AgAu5In4Sb4 (P-1)

This crystal was modelled from Au3In2Sb2 (C2/m; itself a constructed crystal) by replacing 16.7% of the Au by Ag in an ordered pattern.

How was it computed?
VASP relaxed the cell in r2SCAN, with PBE PAW potentials (Ag, In_d, Sb, Au), a 450 eV cutoff, Gaussian smearing of 0.1 eV. A copy was also relaxed with PBEsol (VASP) and the machine-learned potential SevenNet-l3i5.

Computing times, on virtual CPUs of a shared Intel Xeon server
Method | k-points | One run
r2SCAN (VASP) | 5×5×4 | 3.7 min on 16 CPUs
PBEsol (VASP) | 5×5×4 | 2.4 min on 6 CPUs
SevenNet-l3i5 | n/a | under 1 s on 1 CPU
One run is the wall time to compute the 14-atom cell from scratch, at fixed geometry with those k-points, plus any analysis of its bands, orbitals and charges, which differs between methods.

The density of states is a broadened average over interpolated bands, and can be 20% or more from the value at the Fermi level itself. The k-mesh alone changes the proportions of a cell here by 9.7%, so axial ratios and single lattice constants are uncertain by about that much.

Where are the atoms?
The crystal is triclinic, P-1 (No. 2), with a = 6.863 Å, b = 6.874 Å, c = 8.235 Å, α = 105.1°, β = 104.8°, γ = 105.9°. Its sites are In 2i (0.190, 0.466, 0.179), 2i (0.316, 0.042, 0.328); Sb 2i (0.292, 0.086, 0.822), 2i (0.215, 0.427, 0.680); Ag 1a (0, 0, 0); Au 1h (1/2, 1/2, 1/2), 2i (0.727, 0.255, 0.010), 2i (0.219, 0.767, 0.512).

What is known of its stability?
At 0 K, SevenNet-l3i5 finds no imaginary vibration in a supercell of 28 atoms.

What does the calculation predict?
Formation energy (eV/atom): r2SCAN gives −0.149, PBEsol gives −0.129, SevenNet-l3i5 gives −0.152
Volume per atom (Å³): r2SCAN gives 24.14, PBEsol gives 23.46, SevenNet-l3i5 gives 24.92
Bulk modulus (GPa): SevenNet-l3i5 gives 57
Density of states within 0.4 eV of E_F (states/eV per atom): r2SCAN gives 0.37, PBEsol gives 0.38

It has no band gap in r2SCAN.